Relaxed structures from a DFT study of N on O's site in a stack of orthorhombic Hf0.5Zr0.5O2 between TiN(111) electrodes with 5.6 more O per nm²

They can include metastable forms and reference structures, such as a clean host or a free molecule. Learned potentials proposed many of the starting structures, and made any amorphous part.

A periodic cell (Hf36N61O161Ti80Zr36), relaxed in r2SCAN:
374
Lattice="15.1531 0 0 0 10.5307 0 -0.4786 1.3889 25.1728" pbc="T T T"
Ti 1.723 2.483 0.032
Ti 10.677 2.493 0.005
Ti 9.19 5.072 0.032
Ti 12.3 5.225 0.02
Ti 1.705 7.76 0.041
Ti 4.677 7.81 0.017
Ti 7.739 7.779 0.008
Ti 10.749 7.795 0.027
Ti 9.213 10.331 0.039
Ti 3.18 10.358 0.043
Ti 3.224 5.114 0.068
N 12.262 3.445 1.012
N 1.682 0.758 1.131
N 4.696 0.767 1.12
N 7.715 0.756 1.128
N 10.733 0.755 1.111
N 13.789 0.825 1.06
N 0.197 3.431 1.078
N 3.206 3.384 1.149
N 6.211 3.425 1.11
N 1.666 6.014 1.116
N 7.714 6.03 1.128
N 10.757 5.997 1.076
N 4.703 6.055 1.146
N 13.793 6.073 1.115
N 0.145 8.693 1.074
N 6.216 8.683 1.097
N 12.286 8.707 1.088
N 9.207 3.357 1.157
N 3.187 8.65 1.161
N 9.237 8.625 1.155
Ti 13.804 4.296 2.247
Ti 3.182 1.65 2.298
Ti 6.212 1.645 2.311
Ti 9.234 1.638 2.301
Ti 0.142 1.654 2.277
Ti 12.289 1.679 2.259
Ti 1.662 4.293 2.303
Ti 4.709 4.285 2.323
Ti 7.71 4.272 2.319
Ti 10.753 4.273 2.291
Ti 0.136 6.926 2.287
Ti 3.209 6.926 2.318
Ti 6.209 6.888 2.322
Ti 9.238 6.911 2.3
Ti 12.285 6.939 2.292
Ti 4.704 9.537 2.309
Ti 7.719 9.528 2.317
Ti 10.748 9.547 2.293
Ti 1.677 9.559 2.298
Ti 13.79 9.584 2.271
N 1.663 2.538 3.533
N 10.757 2.531 3.531
N 13.79 2.551 3.51
N 0.145 5.175 3.529
N 12.276 5.174 3.518
N 1.656 7.801 3.534
N 10.762 7.794 3.541
N 13.79 7.816 3.521
N 0.146 10.443 3.528
N 12.277 10.448 3.514
N 4.702 2.518 3.559
N 7.723 2.51 3.567
N 6.209 5.14 3.574
N 9.234 5.144 3.554
N 3.184 5.164 3.556
N 4.707 7.792 3.568
N 7.725 7.777 3.567
N 3.188 10.429 3.554
N 6.209 10.409 3.561
N 9.229 10.41 3.557
Ti 7.71 0.744 4.815
Ti 1.651 0.795 4.781
Ti 4.703 0.768 4.806
Ti 10.755 0.781 4.781
Ti 13.788 0.79 4.764
Ti 0.141 3.421 4.773
Ti 3.181 3.407 4.798
Ti 6.221 3.37 4.829
Ti 9.242 3.404 4.8
Ti 12.283 3.428 4.761
Ti 4.702 6.035 4.809
Ti 7.712 6.015 4.818
Ti 10.749 6.039 4.784
Ti 13.792 6.049 4.779
Ti 1.653 6.057 4.784
Ti 6.222 8.637 4.829
Ti 0.141 8.684 4.778
Ti 3.175 8.676 4.8
Ti 9.242 8.665 4.801
Ti 12.288 8.692 4.766
N 3.178 1.679 5.949
N 12.279 1.686 5.941
N 10.754 4.317 5.942
N 12.277 6.949 5.947
N 10.758 9.584 5.936
N 6.201 1.606 6.027
N 9.253 1.636 5.976
N 0.151 1.667 5.975
N 7.732 4.231 6.039
N 1.655 4.308 5.952
N 4.681 4.266 5.99
N 13.778 4.305 5.971
N 0.154 6.933 5.971
N 3.177 6.948 5.959
N 6.201 6.87 6.029
N 9.257 6.903 5.98
N 4.682 9.533 5.988
N 7.733 9.496 6.04
N 1.659 9.577 5.953
N 13.78 9.576 5.967
Ti 1.705 2.564 7.045
Ti 10.781 2.585 7.033
Ti 3.15 5.212 7.045
Ti 12.223 5.198 7.034
Ti 1.695 7.83 7.049
Ti 10.788 7.858 7.035
Ti 3.156 10.482 7.047
Ti 12.225 10.467 7.027
Ti 7.734 2.428 7.109
Ti 4.666 2.53 7.095
Ti 13.782 2.559 7.053
Ti 6.196 5.092 7.103
Ti 0.155 5.184 7.062
Ti 9.259 5.174 7.088
Ti 7.736 7.693 7.111
Ti 4.675 7.801 7.094
Ti 13.789 7.824 7.057
Ti 0.158 10.443 7.059
Ti 6.197 10.36 7.104
Ti 9.265 10.437 7.085
O 1.635 0.84 8.34
O 10.759 0.853 8.271
O 3.171 3.485 8.286
O 12.302 3.48 8.329
O 1.635 6.104 8.344
O 10.754 6.138 8.283
O 3.174 8.751 8.285
O 12.312 8.76 8.304
O 4.567 0.626 8.528
O 7.564 0.619 8.521
O 13.971 0.8 8.522
O 6.352 3.232 8.517
O 9.362 3.257 8.521
O -0.03 3.427 8.522
O 4.561 5.893 8.521
O 7.557 5.876 8.508
O 13.979 6.066 8.535
O 6.364 8.511 8.53
O 9.364 8.515 8.515
O -0.032 8.698 8.535
Hf 0.466 1.773 9.783
Hf 13.457 4.412 9.781
Hf 0.461 7.033 9.792
Hf 13.459 9.671 9.773
Hf 5.865 1.557 9.889
Hf 8.038 4.186 9.869
Hf 5.851 6.816 9.887
Hf 8.018 9.454 9.852
Hf 10.613 1.946 9.999
Hf 3.29 4.582 10.017
Hf 10.579 7.193 10.024
Hf 3.3 9.846 10.017
O 1.834 3.179 10.648
O 12.077 5.786 10.613
O 12.087 11.078 10.626
O 9.243 5.742 10.72
O 1.834 8.445 10.65
O 9.304 11.063 10.75
O 4.597 3.133 10.775
O 4.607 8.409 10.782
O 12.011 8.526 10.821
O 1.906 0.634 10.873
O 7.223 2.581 10.926
O 12.016 3.255 10.858
O 6.639 5.181 10.883
O 1.894 5.896 10.876
O 7.22 7.822 10.931
O 6.692 10.477 10.934
O 14.508 3.182 11.133
O 14.499 8.439 11.145
O 14.569 11.072 11.134
O 14.557 5.818 11.16
O 9.432 8.634 11.193
O 4.437 0.669 11.255
O 9.481 3.298 11.253
O 4.421 5.942 11.253
Zr 13.04 1.912 12.148
Zr 3.066 2.117 12.09
Zr 10.855 4.694 12.09
Zr 3.068 7.385 12.095
Zr 10.85 10.014 12.059
Zr 0.888 4.555 12.181
Zr 13.032 7.203 12.163
Zr 0.895 9.822 12.172
O 10.663 6.812 12.262
Zr 8.441 1.689 12.41
Zr 5.457 4.336 12.416
Zr 8.458 7.018 12.417
Zr 5.447 9.619 12.44
O 1.645 3.065 13.442
O 6.868 3.124 13.439
O 11.818 3.2 13.406
O 12.393 5.64 13.382
O 7.068 5.77 13.402
O 2.115 5.854 13.439
O 1.641 8.338 13.448
O 6.892 8.397 13.429
O 11.896 8.54 13.419
O 7.016 11.024 13.447
O 12.286 10.985 13.423
O 2.099 11.112 13.448
O 4.311 2.671 13.688
O 4.326 7.943 13.688
O 9.597 10.542 13.663
O 9.648 5.212 13.759
O 14.189 2.444 13.883
O -0.201 5.062 13.938
O 14.193 7.702 13.882
O -0.249 10.357 13.886
O 9.21 2.577 14.076
O 4.7 5.247 14.085
O 9.202 7.871 14.124
O 4.671 10.518 14.104
Hf 10.901 1.603 14.621
Hf 10.927 6.871 14.573
Hf 0.707 1.566 14.712
Hf 5.812 1.638 14.729
Hf 3.015 4.245 14.66
Hf 13.245 4.185 14.676
Hf 8.09 4.25 14.712
Hf 0.713 6.832 14.709
Hf 5.84 6.897 14.713
Hf 3.002 9.506 14.676
Hf 8.087 9.539 14.726
Hf 13.24 9.493 14.693
O 11.846 2.96 15.908
O 12.178 5.603 15.857
O 11.837 8.232 15.902
O 12.178 10.86 15.931
O 1.737 2.954 15.962
O 6.775 3.009 15.983
O 2.085 5.589 15.973
O 7.126 5.64 15.956
O 1.744 8.215 15.973
O 6.785 8.277 15.984
O 2.067 10.852 15.986
O 7.118 10.913 15.978
O 9.821 6.361 16.341
O 9.805 1.077 16.37
O 4.109 3.711 16.392
O 4.109 8.982 16.403
O 14.239 8.957 16.439
O 14.836 1.04 16.452
O 4.767 1.133 16.502
O 9.133 3.745 16.461
O 14.216 3.687 16.46
O -0.301 6.314 16.452
O 4.775 6.405 16.471
O 9.128 9.038 16.487
Zr 13.182 1.934 17.229
Zr 8.178 1.966 17.24
Zr 10.812 4.604 17.171
Zr 8.209 7.22 17.245
Zr 13.193 7.219 17.189
Zr 10.8 9.86 17.232
Zr 3.103 1.966 17.286
Zr 0.713 4.576 17.265
Zr 5.737 4.604 17.251
Zr 3.119 7.227 17.279
Zr 0.707 9.846 17.303
Zr 5.74 9.858 17.257
O 12.175 5.869 18.419
O 11.812 3.234 18.468
O 6.793 3.283 18.542
O 7.118 5.91 18.518
O 11.836 8.497 18.469
O 12.162 11.143 18.538
O 7.131 11.164 18.527
O 1.745 3.28 18.577
O 2.061 5.907 18.561
O 1.763 8.546 18.586
O 6.78 8.542 18.575
O 2.053 11.184 18.584
O 14.242 2.547 18.939
O 9.762 5.212 18.88
O 14.238 7.858 18.929
O 4.136 2.607 19.01
O 9.178 2.561 18.973
O -0.335 5.209 18.974
O 4.691 5.227 18.958
O 9.192 7.841 18.966
O 4.149 7.871 19.007
O -0.329 10.466 19.028
O 4.701 10.487 18.973
O 9.776 10.462 18.976
Hf 13.144 4.28 19.701
Hf 10.872 6.913 19.727
Hf 0.692 1.688 19.828
Hf 5.802 1.679 19.757
Hf 10.811 1.675 19.788
Hf 3.081 4.322 19.834
Hf 8.167 4.313 19.791
Hf 0.679 6.94 19.772
Hf 5.801 6.933 19.783
Hf 13.146 9.538 19.767
Hf 3.119 9.572 19.843
Hf 8.144 9.557 19.803
O 12.153 5.608 20.929
O 11.822 2.987 21.046
O 11.801 8.262 21.028
O 6.767 2.996 21.108
O 7.091 5.599 21.077
O 7.084 10.868 21.082
O 12.173 10.936 21.143
O 1.688 2.995 21.176
O 2.044 5.639 21.158
O 6.781 8.234 21.19
O 1.67 8.267 21.178
O 2.109 10.895 21.175
O 14.193 3.64 21.347
O 9.698 6.267 21.308
O 9.199 3.641 21.443
O -0.367 6.35 21.409
O 4.691 6.297 21.387
O 14.149 8.975 21.426
O 9.696 11.546 21.425
O 4.733 11.559 21.402
O 4.105 3.665 21.513
O 4.118 8.896 21.547
O 9.19 8.899 21.47
O -0.326 11.554 21.521
Zr 10.792 9.822 22.23
Zr 3.17 1.965 22.26
Zr 8.14 1.964 22.254
Zr 13.256 2.062 22.347
Zr 10.828 4.676 22.289
Zr 3.126 7.124 22.29
Zr 8.19 7.112 22.271
Zr 0.593 9.813 22.261
Zr 0.45 4.701 22.358
Zr 5.678 4.656 22.45
Zr 5.674 9.939 22.406
Zr 13.25 7.257 22.511
O 11.7 6.26 23.311
O 14.046 5.468 23.614
O 11.838 3.178 23.739
O 11.851 8.774 23.711
O -0.297 3.004 23.824
O 9.585 5.276 23.82
O 7.052 5.84 23.769
O -0.263 8.379 23.812
O 7.199 10.967 23.791
N 5.743 3.103 23.866
O 1.438 5.675 23.92
O 4.223 5.705 23.86
O 5.721 8.446 23.914
O 1.212 10.884 23.938
O 4.229 10.925 23.863
O 13.32 11.146 23.886
O 8.712 2.824 24.006
O 2.707 2.955 23.985
O 8.728 8.172 23.979
O 2.721 8.253 23.972
O 10.237 10.873 23.977
Ti 5.724 1.418 25.09
Ti 7.2 3.871 25.149
Ti 13.388 3.978 25.087
Ti -0.345 6.601 25.103
Ti 13.306 9.199 25.104
Ti -0.294 11.871 25.145
Ti 4.26 3.903 25.158
Ti 5.697 6.607 25.159
Ti 11.778 11.852 25.157
